Relaxed structures from a DFT study of these cases:
- bulk wurtzite AlN; stress-free
- bulk CsCl-type NiAl; stress-free
- a shorted capacitor of wurtzite AlN (0001) between Al-ended NiAl(001) electrodes; 8 cation planes thick, CsCl-type NiAl strained to fit the film, abrupt single-domain model

They can include metastable forms, forms that only their symmetry keeps from distorting, and reference structures, such as a clean host or a free molecule. Many lattices were held, and may come from another functional. Learned potentials proposed many of the starting structures, and made any amorphous part.

A periodic stack of film and electrode (88 Al, 56 N and 24 Ni atoms), relaxed in r2SCAN+rVV10 with its third lattice vector free:
168
Lattice="0 5.3705 0 -10.8524 2.6853 0 -1.291 0.1948 31.9431" pbc="T T T"
Al -1.503 2.655 0.024
Al -9.275 5.345 0.004
Al -3.115 5.345 0.005
Al -0.033 5.342 0.024
N -7.746 2.679 1.843
N -4.644 2.678 1.844
N -1.533 2.67 1.904
N -9.286 5.355 1.891
N -6.195 5.351 1.856
N -3.105 5.356 1.891
N -10.858 8.04 1.904
Al -1.554 0.879 2.495
Al -9.296 3.565 2.478
Al -6.195 3.568 2.461
Al -3.095 3.566 2.477
Al -10.838 6.249 2.495
Al -7.738 6.255 2.466
Al -4.653 6.255 2.467
N -1.549 0.881 4.379
N -9.294 3.566 4.366
N -6.196 3.567 4.353
N -3.1 3.565 4.366
N -10.845 6.252 4.379
N -7.743 6.258 4.357
N -4.651 6.257 4.358
Al -10.846 2.674 4.972
Al -7.744 2.673 4.966
Al -4.649 2.673 4.966
Al -1.547 2.674 4.971
Al -9.292 5.358 4.966
Al -6.197 5.357 4.961
Al -3.102 5.357 4.966
N -10.846 2.676 6.859
N -7.745 2.674 6.853
N -4.648 2.674 6.854
N -1.547 2.676 6.859
N -9.294 5.36 6.855
N -6.197 5.358 6.85
N -3.099 5.359 6.855
Al -1.547 0.884 7.455
Al -9.295 3.57 7.456
Al -6.196 3.57 7.456
Al -3.097 3.57 7.457
Al -10.846 6.255 7.455
Al -7.746 6.255 7.455
Al -4.648 6.255 7.454
N -1.544 0.886 9.343
N -9.294 3.572 9.344
N -6.194 3.572 9.343
N -3.095 3.572 9.345
N -10.845 6.256 9.343
N -7.744 6.257 9.342
N -4.645 6.257 9.342
Al -10.845 2.676 9.943
Al -7.744 2.676 9.944
Al -4.644 2.676 9.944
Al -1.543 2.676 9.943
Al -9.294 5.362 9.943
Al -6.194 5.362 9.943
Al -3.094 5.363 9.943
N -10.845 2.678 11.83
N -7.744 2.677 11.831
N -4.644 2.677 11.832
N -1.543 2.678 11.831
N -9.294 5.364 11.83
N -6.194 5.364 11.829
N -3.093 5.365 11.83
Al -1.543 0.888 12.432
Al -9.294 3.574 12.43
Al -6.194 3.575 12.429
Al -3.093 3.575 12.429
Al -10.845 6.259 12.431
Al -7.744 6.258 12.432
Al -4.644 6.257 12.434
N -1.541 0.888 14.32
N -9.292 3.576 14.315
N -6.193 3.578 14.313
N -3.093 3.578 14.315
N -10.845 6.26 14.319
N -7.744 6.257 14.321
N -4.642 6.257 14.324
Al -10.84 2.68 14.919
Al -7.741 2.681 14.912
Al -4.643 2.682 14.911
Al -1.546 2.68 14.916
Al -9.297 5.364 14.922
Al -6.194 5.364 14.926
Al -3.089 5.365 14.927
N -10.831 2.682 16.807
N -7.735 2.682 16.791
N -4.646 2.684 16.79
N -1.554 2.682 16.802
N -9.304 5.366 16.819
N -6.195 5.365 16.829
N -3.084 5.367 16.826
Al -1.525 0.902 17.441
Al -9.278 3.569 17.438
Al -6.191 3.56 17.437
Al -3.103 3.566 17.441
Al -10.86 6.266 17.436
Al -7.752 6.28 17.436
Al -4.638 6.284 17.435
Al -3.427 1.175 20.047
Al -6.123 6.551 20.03
Al -11.571 3.839 20.074
Al -8.85 3.824 20.094
Al -6.132 3.811 20.107
Al -3.412 3.818 20.104
Al -11.541 6.518 20.082
Al -8.824 6.543 20.052
Ni -7.475 5.18 21.642
Ni -4.789 5.183 21.642
Ni -2.078 5.176 21.647
Ni -10.204 2.486 21.662
Ni -7.489 2.485 21.674
Ni -4.777 2.484 21.678
Ni -2.05 2.486 21.662
Ni -10.174 5.177 21.651
Al -3.417 1.143 23.191
Al -11.559 3.83 23.18
Al -8.841 3.832 23.195
Al -6.13 3.833 23.198
Al -3.415 3.834 23.182
Al -11.556 6.516 23.183
Al -8.84 6.515 23.209
Al -6.132 6.515 23.213
Ni -10.222 2.495 24.725
Ni -7.487 2.497 24.746
Ni -4.752 2.496 24.722
Ni -2.055 2.486 24.725
Ni -10.216 5.165 24.732
Ni -4.756 5.165 24.742
Ni -2.061 5.17 24.732
Ni -7.484 5.16 24.759
Al -3.397 1.145 26.317
Al -11.566 3.828 26.338
Al -8.862 3.829 26.315
Al -6.112 3.826 26.317
Al -3.408 3.826 26.338
Al -11.576 6.512 26.315
Al -8.871 6.515 26.271
Al -6.101 6.516 26.273
Ni -7.489 2.419 27.849
Ni -10.224 2.447 27.931
Ni -4.754 2.447 27.936
Ni -10.229 5.206 27.938
Ni -7.485 5.239 27.861
Ni -4.743 5.206 27.936
Ni -2.068 2.483 27.978
Ni -2.056 5.168 27.97
Al -8.744 3.832 29.219
Al -6.235 3.832 29.223
Al -11.348 3.83 29.434
Al -3.629 3.829 29.436
Al -8.903 6.508 29.4
Al -6.068 6.508 29.4
Al -3.247 1.139 29.455
Al -11.728 6.511 29.456
N -7.484 3.765 31.193
N -10.661 3.764 31.32
N -4.309 3.763 31.323
N -9.022 6.437 31.327
N -5.949 6.437 31.327
N -2.882 1.076 31.365
N -12.089 6.448 31.366
Al -9.055 2.856 31.891
Al -5.914 2.855 31.891
Al -7.485 5.537 31.901
